K3RbAu2Sb2 (Pm)

K3RbAu2Sb2 was built from Rb2AgSb (Cmcm; itself a constructed crystal) by replacing 75% of the Rb by K in an ordered pattern, then replacing Ag by Au.

Our DFT code relaxed the cell in PBEsol, with our DFT code's soft PAW datasets, plane waves to 420 eV, Gaussian smearing of 0.1 eV. That geometry also served for the hybrid HSE06 (VASP). A copy was also relaxed with the machine-learned potential MACE-MPA-0 and r2SCAN (our DFT code).

Computing times, on virtual CPUs of a shared AMD EPYC server
Method | k-points | One run
PBEsol (our DFT code) | 6×6×7 | 3.1 min on 1 CPU
r2SCAN (our DFT code) | 6×6×7 | 2.8 min on 1 CPU
MGGAC (VASP) | 6×6×7 | not given
HISS (our DFT code) | 6×6×7 | 3.5 min on 12 CPUs
HSE06 (VASP) | 4×4×4 | not given
MACE-MPA-0 | n/a | under 1 s on 1 CPU
One run is the wall time to compute the 8-atom cell from scratch, at fixed geometry with those k-points, plus any analysis of its bands, orbitals and charges, which differs between methods.

Spin-orbit coupling is left out of the properties listed below, though the crystal holds Sb.

{"space_group": "Pm (No. 6)", "abc_angstrom": [6.447, 6.487, 6.727], "angles": [90, 106.82, 90], "sites": [["K", "1a", 0.8342, 0, 0.5094], ["K", "1b", 0.1686, 0.5, 0.4904], ["Rb", "1b", 0.5167, 0.5, 0.1581], ["K", "1a", 0.4853, 0, 0.8419], ["Au", "2c", 0.9956, 0.2467, 0.0004], ["Sb", "1a", 0.2599, 0, 0.2733], ["Sb", "1b", 0.7441, 0.5, 0.7261]]}

Band gap (eV): PBEsol gives 0.91, HSE06 gives 1.50, r2SCAN gives 1.22
Formation energy (eV/atom): PBEsol gives −0.466, MACE-MPA-0 gives −0.516, r2SCAN gives −0.613
Volume per atom (Å³): PBEsol gives 33.66, MACE-MPA-0 gives 35.59, r2SCAN gives 34.95
Bulk modulus (GPa): MACE-MPA-0 gives 20, r2SCAN gives 18
Harmonic-mean electron mass (m_e): r2SCAN gives 0.368
Harmonic-mean hole mass (m_e): r2SCAN gives 1.29
Shear modulus (GPa): MACE-MPA-0 gives 8, r2SCAN gives 8

In PBEsol the gap is indirect.

At 0 K, PBEsol finds no imaginary vibration at the zone centre.